Relaxed structures from a DFT study of the Si vacancy at the C core of the basal 90° Shockley partial in SiC (P63mc)

They can include metastable forms and reference structures, such as a clean host or a free molecule. Learned potentials proposed many of the starting structures, and made any amorphous part.

The defect in the dipole's cell (C448Si447, charge -2), relaxed in r2SCAN:
895
Lattice="19.5527 -20.1928 -1.5565 17.7566 20.1928 1.5522 0 0 12.3107" pbc="T T T"
C 17.568 -17.964 -0.023
Si 19.361 -17.341 -0.022
C 19.446 -15.447 -0.019
Si 15.935 -14.793 -0.015
Si 21.237 -14.824 -0.022
C 15.966 -12.902 -0.013
C 21.278 -12.92 -0.02
Si 14.202 -12.268 -0.011
Si 19.509 -12.287 -0.017
Si 24.854 -12.324 -0.028
C 14.202 -10.397 -0.008
C 19.519 -10.395 -0.013
C 24.866 -10.408 -0.019
Si 12.427 -9.777 -0.005
Si 17.741 -9.763 -0.01
Si 23.085 -9.762 -0.016
Si 28.432 -9.779 -0.021
C 12.412 -7.907 -0.004
C 17.722 -7.872 -0.007
C 23.078 -7.849 -0.012
C 28.442 -7.843 -0.012
Si 8.889 -7.327 -0.013
Si 14.171 -7.272 -0.004
Si 19.49 -7.241 -0.009
Si 24.86 -7.205 -0.012
Si 30.234 -7.218 -0.02
C 8.896 -5.483 -0.018
C 14.135 -5.403 0.001
C 19.441 -5.352 -0.008
C 24.832 -5.291 -0.006
C 30.26 -5.297 -0.024
Si 5.426 -4.778 -0.01
Si 10.633 -4.814 -0.004
Si 15.876 -4.743 -0.003
Si 21.204 -4.708 -0.01
Si 32.081 -4.696 -0.015
Si 26.621 -4.624 0.028
C 10.625 -2.962 0.006
C 5.516 -2.884 -0.012
C 15.784 -2.858 0.002
C 21.093 -2.812 -0.013
C 32.16 -2.788 -0.021
Si 3.809 -2.225 0.005
Si 8.93 -2.226 0.03
Si 13.99 -2.246 0
Si 19.27 -2.198 -0.007
Si 24.645 -2.117 0.009
Si 30.374 -2.111 -0.032
C 13.803 -0.368 0.03
C 4.096 -0.339 0.035
C 19.067 -0.313 -0.005
C 36.006 -0.304 -0.015
C 26.567 -2.688 0.088
Si 6.008 0.252 0.095
Si 27.169 0.54 0.368
Si 9.298 -0.021 1.236
Si 25.08 0.537 1.401
C 8.935 1.988 1.385
C 20.215 -17.978 1.517
Si 22.025 -17.361 1.517
C 22.109 -15.463 1.515
C 16.8 -15.432 1.522
Si 23.914 -14.853 1.508
Si 18.58 -14.808 1.52
C 13.323 -12.879 1.529
C 18.619 -12.911 1.522
C 23.948 -12.941 1.512
Si 16.853 -12.279 1.525
Si 22.176 -12.298 1.518
C 11.547 -10.403 1.533
C 16.858 -10.396 1.527
C 22.189 -10.396 1.523
C 27.538 -10.424 1.517
Si 9.772 -9.792 1.535
Si 15.082 -9.77 1.531
Si 20.408 -9.763 1.526
Si 25.761 -9.766 1.52
C 9.765 -7.931 1.532
C 15.064 -7.89 1.533
C 20.393 -7.863 1.529
C 25.763 -7.84 1.526
Si 11.525 -7.298 1.535
Si 16.824 -7.253 1.532
Si 22.169 -7.229 1.527
Si 27.55 -7.198 1.531
C 6.251 -5.45 1.534
C 11.504 -5.436 1.539
C 16.777 -5.371 1.535
C 22.123 -5.333 1.529
C 27.558 -5.275 1.544
Si 8.028 -4.878 1.509
Si 13.242 -4.776 1.537
Si 18.528 -4.725 1.532
Si 23.895 -4.679 1.531
Si 29.385 -4.663 1.529
C 8.051 -3.06 1.479
C 2.891 -2.864 1.536
C 13.174 -2.896 1.547
C 18.42 -2.833 1.533
C 23.781 -2.784 1.533
C 29.454 -2.763 1.53
Si 11.4 -2.302 1.541
Si 16.612 -2.215 1.54
Si 21.943 -2.175 1.53
Si 33.115 -2.177 1.521
C 1.345 -0.315 1.529
C 21.7 -0.292 1.528
C 33.351 -0.282 1.493
Si 3.166 0.303 1.535
Si 19.899 0.329 1.536
Si 35.152 0.336 1.512
Si 29.922 0.394 1.521
C 3.338 2.195 1.534
C 14.384 2.171 1.544
C 19.729 2.222 1.538
C 24.911 2.389 1.549
Si 10.728 2.681 1.49
Si 5.168 2.788 1.532
Si 16.149 2.814 1.54
Si 21.469 2.868 1.537
Si 31.853 2.895 1.54
C 10.668 4.61 1.52
C 5.238 4.691 1.525
C 16.065 4.708 1.537
C 21.397 4.753 1.544
C 31.916 4.782 1.541
Si 7.057 5.268 1.493
Si 12.452 5.279 1.529
Si 17.833 5.353 1.539
Si 28.423 5.465 1.548
C 7.075 7.204 1.517
C 12.435 7.202 1.535
C 17.797 7.25 1.541
C 23.119 7.29 1.55
C 28.424 7.329 1.546
Si 10.647 7.825 1.529
Si 16.008 7.862 1.539
Si 21.342 7.895 1.545
C 10.654 9.754 1.536
C 16.006 9.76 1.541
C 21.331 9.773 1.544
C 26.644 9.788 1.548
Si 14.226 10.39 1.539
Si 19.56 10.403 1.544
Si 24.869 10.402 1.547
C 14.251 12.3 1.543
C 19.577 12.294 1.545
C 24.869 12.269 1.547
Si 16.041 12.926 1.544
Si 21.355 12.916 1.547
C 16.096 14.821 1.547
C 21.4 14.798 1.548
Si 17.896 15.452 1.548
C 18.004 17.347 1.549
Si 16.257 17.993 1.546
Si 6.374 -2.351 1.567
Si 27.662 -2.096 1.604
C 11.133 -0.439 1.55
C 16.405 -0.331 1.557
Si 14.568 0.276 1.571
C 30.078 2.289 1.556
Si 26.661 2.996 1.6
C 26.663 4.852 1.574
Si 23.146 5.411 1.551
Si 26.65 7.929 1.553
C 28.153 -0.24 1.735
C 6.749 -0.523 1.787
C 8.255 -0.557 2.63
Si 8.787 -2.375 3.005
Si 24.687 -2.121 3.041
C 30.815 -0.251 3.011
C 24.417 -0.237 2.998
Si 22.56 0.362 3.045
Si 32.559 0.359 3.046
Si 7.927 2.665 2.964
C 7.948 4.607 3.015
C 17.565 -17.965 3.058
Si 19.359 -17.343 3.058
C 19.445 -15.448 3.059
Si 15.945 -14.78 3.063
Si 21.236 -14.824 3.056
C 15.973 -12.895 3.065
C 21.278 -12.92 3.057
Si 14.205 -12.271 3.069
Si 19.508 -12.288 3.061
Si 24.854 -12.323 3.051
C 14.203 -10.399 3.07
C 19.518 -10.396 3.065
C 24.866 -10.406 3.059
Si 12.428 -9.782 3.07
Si 17.74 -9.765 3.067
Si 23.085 -9.762 3.062
Si 28.431 -9.777 3.06
C 12.415 -7.914 3.069
C 17.721 -7.874 3.07
C 23.078 -7.849 3.065
C 28.441 -7.842 3.07
Si 8.883 -7.33 3.072
Si 14.171 -7.275 3.071
Si 19.489 -7.241 3.068
Si 24.86 -7.207 3.065
Si 30.234 -7.217 3.072
C 8.879 -5.48 3.067
C 14.134 -5.403 3.073
C 19.439 -5.353 3.07
C 24.835 -5.294 3.066
C 30.262 -5.297 3.081
Si 5.409 -4.808 3.084
Si 10.617 -4.819 3.073
Si 15.873 -4.742 3.074
Si 21.202 -4.709 3.068
Si 32.088 -4.704 3.071
Si 26.624 -4.627 3.073
C 5.48 -2.935 3.098
C 10.57 -2.935 3.081
C 15.774 -2.852 3.078
C 21.087 -2.817 3.068
C 32.181 -2.807 3.074
C 26.575 -2.692 3.076
Si 3.776 -2.242 3.083
Si 13.975 -2.246 3.087
Si 19.268 -2.198 3.071
Si 30.412 -2.116 3.067
C 13.691 -0.369 3.126
C 3.946 -0.346 3.088
C 19.057 -0.314 3.069
C 35.985 -0.303 3.058
Si 5.745 0.238 3.141
Si 0.487 0.321 3.068
Si 17.253 0.31 3.078
C 6.043 2.127 3.056
C 11.647 2.103 3.076
C 17.075 2.204 3.076
C 22.357 2.249 3.078
C 32.704 2.255 3.072
C 27.524 2.379 3.147
Si 13.44 2.764 3.078
Si 18.825 2.843 3.074
Si 24.071 2.934 3.099
Si 34.479 2.87 3.069
Si 29.274 3.002 3.091
C 13.369 4.667 3.073
C 18.741 4.732 3.077
C 24.031 4.806 3.101
C 29.297 4.854 3.082
Si 9.75 5.243 3.052
Si 15.148 5.323 3.076
Si 20.499 5.377 3.081
Si 31.067 5.441 3.08
Si 25.782 5.453 3.108
C 9.753 7.184 3.067
C 15.118 7.231 3.078
C 20.464 7.267 3.083
C 25.77 7.319 3.095
Si 7.976 7.838 3.061
Si 13.325 7.842 3.075
Si 18.681 7.879 3.08
Si 23.994 7.915 3.089
Si 29.308 7.928 3.086
C 13.329 9.754 3.078
C 18.673 9.767 3.081
C 23.984 9.78 3.086
Si 11.549 10.402 3.076
Si 16.897 10.396 3.08
Si 22.211 10.4 3.085
C 11.567 12.332 3.081
C 16.919 12.295 3.083
C 22.216 12.277 3.086
Si 13.365 12.942 3.081
Si 18.702 12.922 3.085
Si 23.989 12.882 3.085
C 13.411 14.845 3.082
C 18.756 14.81 3.086
Si 20.545 15.437 3.087
Si 15.222 15.463 3.084
C 15.324 17.362 3.082
Si 18.915 17.981 3.086
Si 11.785 0.207 3.158
Si 27.874 0.566 3.44
Si 8.295 0.197 4.387
Si 29.967 0.54 4.469
C 8.775 2.065 4.517
C 20.216 -17.979 4.596
Si 22.025 -17.362 4.596
C 22.109 -15.463 4.593
C 16.799 -15.434 4.601
Si 23.914 -14.851 4.587
Si 18.58 -14.81 4.6
C 13.319 -12.885 4.608
C 18.619 -12.913 4.601
C 23.948 -12.939 4.59
Si 16.854 -12.279 4.604
Si 22.176 -12.298 4.596
C 11.548 -10.402 4.61
C 16.858 -10.396 4.607
C 22.189 -10.396 4.6
C 27.536 -10.423 4.595
Si 9.771 -9.794 4.614
Si 15.082 -9.769 4.609
Si 20.409 -9.762 4.603
Si 25.76 -9.765 4.599
C 9.764 -7.933 4.612
C 15.062 -7.888 4.611
C 20.394 -7.861 4.606
C 25.761 -7.837 4.604
Si 11.527 -7.31 4.606
Si 16.823 -7.253 4.609
Si 22.171 -7.226 4.605
Si 27.545 -7.189 4.61
C 6.254 -5.456 4.618
C 11.508 -5.453 4.603
C 16.775 -5.37 4.611
C 22.13 -5.328 4.606
C 27.536 -5.251 4.623
Si 8.018 -4.855 4.604
Si 13.246 -4.789 4.614
Si 18.528 -4.725 4.609
Si 23.907 -4.672 4.604
Si 29.34 -4.613 4.606
C 8.042 -3.006 4.587
C 2.876 -2.864 4.62
C 13.179 -2.914 4.618
C 18.418 -2.834 4.61
C 23.816 -2.768 4.596
C 29.338 -2.636 4.602
Si 11.402 -2.357 4.646
Si 6.358 -2.284 4.638
Si 16.613 -2.215 4.614
Si 21.956 -2.173 4.599
Si 33.127 -2.178 4.605
C 1.314 -0.315 4.612
C 16.414 -0.331 4.612
C 21.705 -0.292 4.575
C 33.355 -0.284 4.601
Si 3.121 0.303 4.628
Si 14.589 0.281 4.623
Si 19.903 0.329 4.594
Si 35.155 0.335 4.608
Si 25.121 0.388 4.598
C 3.338 2.196 4.611
C 14.397 2.176 4.611
C 19.726 2.222 4.611
C 24.958 2.287 4.631
C 30.137 2.392 4.619
Si 10.669 2.658 4.595
Si 5.179 2.788 4.609
Si 16.158 2.819 4.612
Si 21.464 2.869 4.614
Si 31.887 2.938 4.614
C 10.646 4.602 4.602
C 5.241 4.692 4.6
C 16.07 4.711 4.614
C 21.395 4.755 4.62
C 26.661 4.838 4.65
C 31.936 4.81 4.617
Si 7.059 5.268 4.58
Si 12.443 5.277 4.609
Si 17.837 5.355 4.616
Si 23.14 5.423 4.628
Si 28.424 5.454 4.632
C 7.077 7.205 4.597
C 12.431 7.202 4.613
C 17.799 7.251 4.619
C 23.116 7.298 4.628
C 28.424 7.322 4.626
Si 10.646 7.833 4.608
Si 16.01 7.864 4.617
Si 21.339 7.897 4.624
Si 26.651 7.926 4.632
C 10.654 9.758 4.614
C 16.006 9.761 4.618
C 21.328 9.772 4.624
C 26.644 9.785 4.627
Si 14.227 10.394 4.617
Si 19.556 10.4 4.622
Si 24.868 10.397 4.626
C 14.25 12.304 4.62
C 19.57 12.289 4.624
C 24.866 12.263 4.625
Si 16.04 12.927 4.621
Si 21.347 12.906 4.626
C 16.094 14.822 4.623
C 21.386 14.783 4.628
Si 17.893 15.452 4.625
C 17.998 17.349 4.624
Si 16.25 17.993 4.621
Si 27.382 -2.067 4.671
C 6.522 -0.393 4.686
Si 26.667 2.977 4.674
C 10.995 -0.532 4.83
C 26.896 -0.233 4.797
C 9.449 -0.558 5.593
Si 8.974 -2.354 6.049
C 17.57 -17.965 6.135
Si 19.363 -17.344 6.138
C 19.448 -15.449 6.138
Si 15.935 -14.793 6.14
Si 21.239 -14.826 6.135
C 15.966 -12.903 6.142
C 21.279 -12.921 6.136
Si 14.203 -12.269 6.145
Si 19.51 -12.288 6.139
Si 24.852 -12.323 6.131
C 14.203 -10.398 6.147
C 19.519 -10.396 6.142
C 24.865 -10.406 6.137
Si 12.427 -9.78 6.15
Si 17.741 -9.764 6.145
Si 23.085 -9.761 6.14
Si 28.431 -9.777 6.136
C 17.722 -7.873 6.147
C 23.077 -7.849 6.143
C 28.441 -7.842 6.143
Si 19.49 -7.241 6.145
Si 24.859 -7.205 6.144
Si 30.234 -7.217 6.136
C 8.886 -5.475 6.144
C 19.441 -5.352 6.146
C 24.832 -5.291 6.15
C 30.261 -5.296 6.132
Si 21.205 -4.708 6.144
Si 32.082 -4.696 6.141
C 21.095 -2.812 6.14
C 32.162 -2.788 6.135
Si 19.273 -2.197 6.145
Si 30.375 -2.111 6.123
C 19.075 -0.312 6.141
C 24.238 -0.262 6.102
C 35.999 -0.305 6.144
C 30.638 -0.218 6.076
Si 17.26 0.31 6.148
Si 22.494 0.352 6.126
Si 32.493 0.37 6.12
C 11.685 2.114 6.13
C 22.348 2.248 6.149
Si 7.926 2.689 6.102
Si 13.46 2.781 6.143
C 7.947 4.625 6.125
C 13.38 4.68 6.147
Si 9.75 5.257 6.139
C 9.754 7.194 6.146
Si 7.975 7.842 6.142
C 12.412 -7.911 6.151
Si 8.881 -7.324 6.151
Si 14.171 -7.275 6.151
C 14.134 -5.403 6.154
Si 10.646 -4.871 6.161
Si 5.412 -4.785 6.154
Si 15.876 -4.744 6.151
Si 26.621 -4.624 6.184
C 10.655 -3.05 6.17
C 5.483 -2.916 6.157
C 15.781 -2.857 6.153
C 26.567 -2.688 6.244
Si 3.78 -2.223 6.161
Si 13.988 -2.25 6.16
Si 24.646 -2.117 6.165
C 13.793 -0.366 6.162
C 3.941 -0.332 6.161
Si 11.975 0.218 6.211
Si 0.49 0.321 6.158
Si 5.79 0.258 6.223
C 6.049 2.156 6.152
C 17.076 2.204 6.151
C 32.692 2.256 6.151
C 27.513 2.357 6.226
Si 18.827 2.842 6.152
Si 24.065 2.938 6.153
Si 34.476 2.867 6.152
Si 29.265 2.95 6.174
C 18.743 4.731 6.156
C 24.028 4.808 6.159
C 29.29 4.824 6.169
Si 15.155 5.33 6.152
Si 20.5 5.377 6.16
Si 31.06 5.429 6.158
Si 25.781 5.45 6.182
C 15.122 7.235 6.155
C 20.464 7.266 6.163
C 25.769 7.317 6.172
Si 13.329 7.845 6.152
Si 18.681 7.879 6.16
Si 23.994 7.914 6.168
Si 29.308 7.93 6.163
C 13.331 9.755 6.155
C 18.672 9.767 6.161
C 23.984 9.779 6.166
Si 11.552 10.399 6.155
Si 16.897 10.396 6.159
Si 22.211 10.4 6.164
C 11.573 12.321 6.16
C 16.917 12.295 6.161
C 22.216 12.276 6.165
Si 13.368 12.939 6.161
Si 18.7 12.921 6.163
Si 23.991 12.88 6.166
C 13.417 14.841 6.165
C 18.751 14.81 6.165
Si 20.539 15.437 6.169
Si 15.226 15.462 6.164
C 15.332 17.362 6.165
Si 18.903 17.982 6.168
Si 27.169 0.54 6.524
Si 9.357 0.195 7.549
C 8.105 -2.918 7.636
Si 25.08 0.537 7.557
C 8.946 2.083 7.596
C 20.22 -17.978 7.68
Si 22.032 -17.365 7.678
C 22.11 -15.465 7.675
C 16.8 -15.431 7.678
Si 23.915 -14.858 7.669
Si 18.58 -14.808 7.676
C 13.322 -12.878 7.684
C 18.619 -12.911 7.677
C 23.948 -12.943 7.671
Si 16.854 -12.279 7.68
Si 22.177 -12.299 7.675
C 11.547 -10.4 7.691
C 16.858 -10.396 7.682
C 22.19 -10.397 7.678
C 27.538 -10.424 7.674
Si 9.77 -9.788 7.693
Si 15.082 -9.77 7.686
Si 20.408 -9.763 7.681
Si 25.761 -9.766 7.676
C 9.763 -7.924 7.692
C 15.064 -7.891 7.688
C 20.393 -7.863 7.684
C 25.763 -7.84 7.682
Si 11.531 -7.309 7.698
Si 16.824 -7.253 7.687
Si 22.169 -7.229 7.683
Si 27.55 -7.198 7.687
C 11.514 -5.458 7.705
C 6.273 -5.416 7.691
C 16.778 -5.372 7.688
C 22.123 -5.333 7.684
C 27.558 -5.275 7.699
Si 8.046 -4.795 7.672
Si 13.245 -4.778 7.696
Si 18.53 -4.726 7.686
Si 23.895 -4.68 7.686
Si 29.385 -4.663 7.685
C 2.893 -2.859 7.704
C 13.181 -2.897 7.7
C 18.425 -2.835 7.684
C 23.781 -2.784 7.688
C 29.454 -2.763 7.685
Si 11.403 -2.3 7.703
Si 6.39 -2.241 7.673
Si 16.621 -2.216 7.691
Si 21.943 -2.175 7.685
Si 33.116 -2.177 7.679
C 6.56 -0.434 7.684
C 11.192 -0.429 7.724
C 1.33 -0.314 7.703
C 16.434 -0.331 7.686
C 21.7 -0.292 7.682
C 33.354 -0.283 7.652
Si 3.147 0.301 7.709
Si 14.616 0.279 7.702
Si 19.899 0.328 7.689
Si 35.156 0.335 7.674
Si 29.923 0.394 7.676
C 3.333 2.197 7.691
C 14.396 2.175 7.686
C 19.728 2.222 7.692
C 30.079 2.289 7.711
C 24.91 2.389 7.705
Si 10.748 2.728 7.669
Si 5.163 2.798 7.679
Si 16.155 2.818 7.69
Si 21.469 2.868 7.692
Si 31.854 2.895 7.696
C 10.681 4.641 7.676
C 5.235 4.701 7.68
C 16.07 4.712 7.692
C 21.397 4.753 7.7
C 31.916 4.782 7.696
C 26.663 4.852 7.73
Si 7.053 5.279 7.666
Si 12.461 5.296 7.688
Si 17.836 5.355 7.695
Si 23.146 5.411 7.707
Si 28.423 5.465 7.704
C 7.074 7.212 7.68
C 12.44 7.213 7.69
C 17.798 7.252 7.698
C 23.119 7.29 7.707
C 28.424 7.33 7.701
Si 10.649 7.831 7.69
Si 16.009 7.864 7.696
Si 21.342 7.895 7.703
Si 26.65 7.928 7.71
C 10.655 9.757 7.693
C 16.006 9.761 7.698
C 21.33 9.773 7.704
C 26.643 9.787 7.707
Si 14.226 10.391 7.697
Si 19.559 10.402 7.701
Si 24.868 10.401 7.706
C 14.25 12.301 7.7
C 19.574 12.291 7.702
C 24.866 12.267 7.706
Si 16.04 12.926 7.701
Si 21.35 12.913 7.704
C 16.095 14.821 7.704
C 21.391 14.79 7.706
Si 17.894 15.452 7.706
C 18.001 17.348 7.71
Si 16.254 17.993 7.705
Si 27.662 -2.096 7.76
Si 26.66 2.996 7.756
C 28.154 -0.24 7.89
Si 7.914 2.649 9.137
C 17.565 -17.964 9.214
Si 19.359 -17.341 9.215
C 19.444 -15.446 9.215
Si 15.945 -14.779 9.218
Si 21.236 -14.824 9.212
C 15.972 -12.894 9.22
C 21.277 -12.921 9.213
Si 14.205 -12.27 9.224
Si 19.508 -12.288 9.217
Si 24.855 -12.325 9.208
C 14.204 -10.399 9.226
C 19.518 -10.396 9.22
C 24.867 -10.408 9.215
Si 12.429 -9.78 9.23
Si 17.74 -9.765 9.223
Si 23.086 -9.762 9.217
Si 28.432 -9.778 9.216
C 12.417 -7.914 9.233
C 17.721 -7.874 9.225
C 23.078 -7.849 9.221
C 28.442 -7.842 9.226
Si 8.883 -7.299 9.227
Si 14.173 -7.273 9.228
Si 19.489 -7.242 9.224
Si 24.86 -7.207 9.221
Si 30.234 -7.218 9.228
C 8.884 -5.437 9.225
C 14.139 -5.404 9.229
C 19.439 -5.354 9.225
C 24.834 -5.294 9.222
C 30.262 -5.297 9.236
Si 5.435 -4.763 9.235
Si 10.632 -4.801 9.232
Si 15.878 -4.743 9.229
Si 21.202 -4.71 9.223
Si 32.087 -4.703 9.227
Si 26.624 -4.627 9.228
C 5.535 -2.884 9.242
C 10.605 -2.941 9.237
C 15.79 -2.857 9.229
C 21.088 -2.817 9.223
C 32.18 -2.807 9.231
C 26.574 -2.692 9.231
Si 8.869 -2.272 9.232
Si 3.813 -2.22 9.237
Si 13.997 -2.242 9.241
Si 19.269 -2.2 9.226
Si 24.686 -2.121 9.197
Si 30.412 -2.115 9.222
C 8.736 -0.407 9.242
C 13.808 -0.364 9.23
C 19.058 -0.316 9.223
C 30.815 -0.251 9.167
C 35.992 -0.302 9.226
C 24.415 -0.237 9.154
Si 0.5 0.321 9.242
Si 5.859 0.26 9.203
Si 17.254 0.307 9.231
Si 22.557 0.361 9.201
Si 32.559 0.36 9.203
C 11.687 2.098 9.208
C 6.044 2.153 9.193
C 17.074 2.202 9.229
C 22.356 2.249 9.234
C 32.704 2.255 9.228
Si 13.454 2.766 9.23
Si 18.824 2.842 9.23
Si 34.479 2.871 9.226
Si 29.273 3.002 9.246
C 7.949 4.602 9.188
C 13.378 4.67 9.226
C 18.742 4.731 9.233
C 29.296 4.855 9.238
Si 9.749 5.234 9.217
Si 15.152 5.326 9.233
Si 20.499 5.377 9.237
Si 31.066 5.441 9.235
C 9.754 7.181 9.226
C 15.12 7.233 9.234
C 20.464 7.267 9.24
Si 7.977 7.839 9.222
Si 13.325 7.84 9.234
Si 18.682 7.88 9.238
Si 23.994 7.916 9.246
Si 29.307 7.93 9.242
C 13.329 9.753 9.237
C 18.673 9.768 9.239
C 23.985 9.783 9.244
Si 11.55 10.402 9.234
Si 16.898 10.397 9.238
Si 22.215 10.408 9.242
C 11.567 12.332 9.238
C 16.921 12.297 9.24
C 22.225 12.289 9.242
Si 13.365 12.942 9.237
Si 18.704 12.924 9.241
Si 24 12.906 9.243
C 13.411 14.845 9.239
C 18.757 14.813 9.245
Si 20.548 15.444 9.247
Si 15.223 15.464 9.241
C 15.325 17.363 9.242
C 4.003 -0.333 9.253
Si 11.938 0.192 9.291
C 27.524 2.379 9.302
Si 24.07 2.934 9.255
C 24.03 4.806 9.257
Si 25.781 5.453 9.264
C 25.769 7.319 9.252
Si 18.915 17.984 9.251
Si 27.873 0.566 9.595
C 8.193 0.303 10.293
Si 29.966 0.541 10.624
C 8.686 1.842 10.645
Si 22.03 -17.361 10.75
C 22.11 -15.463 10.749
Si 23.915 -14.858 10.741
C 23.948 -12.944 10.745
C 21.7 -0.293 10.732
Si 10.663 2.528 10.734
Si 7.062 5.26 10.737
C 20.219 -17.976 10.751
C 16.797 -15.433 10.756
Si 18.578 -14.808 10.755
C 13.319 -12.885 10.763
C 18.618 -12.911 10.756
Si 16.853 -12.278 10.76
Si 22.176 -12.299 10.751
C 11.548 -10.401 10.767
C 16.858 -10.396 10.762
C 22.19 -10.397 10.756
C 27.538 -10.427 10.751
Si 9.772 -9.788 10.765
Si 15.082 -9.768 10.764
Si 20.409 -9.762 10.759
Si 25.762 -9.767 10.754
C 9.766 -7.926 10.759
C 15.063 -7.888 10.767
C 20.394 -7.861 10.762
C 25.762 -7.838 10.76
Si 11.528 -7.294 10.766
Si 16.824 -7.252 10.765
Si 22.171 -7.226 10.76
Si 27.545 -7.19 10.765
C 6.279 -5.421 10.77
C 11.51 -5.435 10.768
C 16.777 -5.372 10.768
C 22.129 -5.328 10.762
C 27.536 -5.251 10.778
Si 8.048 -4.799 10.778
Si 13.252 -4.776 10.769
Si 18.529 -4.726 10.765
Si 23.906 -4.672 10.76
Si 29.339 -4.613 10.761
C 2.902 -2.853 10.775
C 8.109 -2.927 10.792
C 13.194 -2.917 10.773
C 18.422 -2.835 10.767
C 23.815 -2.768 10.752
C 29.337 -2.636 10.757
Si 11.419 -2.264 10.777
Si 6.44 -2.223 10.769
Si 16.617 -2.217 10.771
Si 21.954 -2.173 10.756
Si 33.126 -2.177 10.761
Si 27.382 -2.067 10.826
C 11.271 -0.482 10.802
C 1.364 -0.313 10.785
C 6.798 -0.296 10.791
C 16.426 -0.334 10.775
C 33.354 -0.284 10.758
Si 3.203 0.302 10.796
Si 14.603 0.272 10.781
Si 19.896 0.327 10.753
Si 35.154 0.337 10.766
Si 25.12 0.388 10.753
C 3.355 2.193 10.776
C 14.401 2.171 10.768
C 19.723 2.221 10.768
C 24.958 2.287 10.786
C 30.136 2.392 10.774
Si 5.194 2.77 10.762
Si 16.156 2.815 10.769
Si 21.462 2.868 10.77
Si 31.887 2.939 10.769
Si 26.667 2.978 10.83
C 10.629 4.542 10.751
C 5.246 4.68 10.762
C 16.071 4.708 10.77
C 21.394 4.754 10.776
C 26.661 4.839 10.805
C 31.935 4.811 10.772
Si 12.431 5.247 10.762
Si 17.836 5.354 10.773
Si 23.139 5.424 10.783
Si 28.423 5.455 10.787
C 7.076 7.201 10.756
C 12.425 7.185 10.767
C 17.798 7.251 10.775
C 23.115 7.298 10.783
C 28.424 7.323 10.782
Si 10.645 7.825 10.764
Si 16.009 7.863 10.773
Si 21.34 7.9 10.779
Si 26.65 7.928 10.787
C 10.655 9.754 10.77
C 16.006 9.761 10.775
C 21.331 9.778 10.78
C 26.643 9.787 10.783
Si 14.227 10.393 10.774
Si 19.56 10.406 10.778
Si 24.87 10.408 10.782
C 14.251 12.303 10.776
C 19.579 12.296 10.779
C 24.871 12.278 10.781
Si 16.041 12.927 10.778
Si 21.358 12.922 10.781
C 16.096 14.823 10.78
C 21.406 14.803 10.784
Si 17.896 15.454 10.783
C 18.002 17.351 10.787
Si 16.253 17.994 10.782
C 26.896 -0.233 10.952
C 30.635 -0.218 12.23
Si 7.93 2.626 12.224
C 24.237 -0.262 12.257
Si 11.956 0.195 12.293
Si 0.5 0.323 12.306
Si 17.246 0.307 12.317
Si 22.493 0.351 12.282
Si 32.49 0.371 12.274
C 6.072 2.139 12.333
C 11.695 2.092 12.29
C 17.071 2.201 12.313
C 22.347 2.248 12.304
C 32.691 2.257 12.306
Si 13.454 2.766 12.299
Si 18.823 2.839 12.31
Si 24.065 2.938 12.308
Si 34.474 2.869 12.306
Si 29.265 2.951 12.329
C 7.954 4.585 12.263
C 13.376 4.667 12.303
C 18.741 4.729 12.312
C 24.028 4.808 12.314
C 29.29 4.824 12.324
Si 9.75 5.224 12.283
Si 15.15 5.324 12.305
Si 20.499 5.376 12.315
Si 31.06 5.43 12.314
Si 25.781 5.451 12.337
C 9.754 7.175 12.299
C 15.119 7.23 12.31
C 20.463 7.267 12.317
C 25.769 7.318 12.327
Si 7.977 7.836 12.295
Si 13.324 7.834 12.305
Si 18.681 7.88 12.315
Si 23.994 7.916 12.322
Si 29.308 7.931 12.319
C 13.33 9.749 12.309
C 18.673 9.769 12.315
C 23.986 9.783 12.319
Si 11.552 10.396 12.309
Si 16.898 10.397 12.314
Si 22.216 10.408 12.318
C 11.573 12.32 12.315
C 16.921 12.297 12.316
C 22.227 12.29 12.319
Si 13.368 12.939 12.316
Si 18.705 12.925 12.318
Si 24.002 12.903 12.32
C 13.417 14.841 12.32
C 18.76 14.814 12.32
Si 20.551 15.447 12.322
Si 15.225 15.463 12.319
C 15.331 17.361 12.321
Si 18.923 17.985 12.325
C 27.513 2.357 12.381
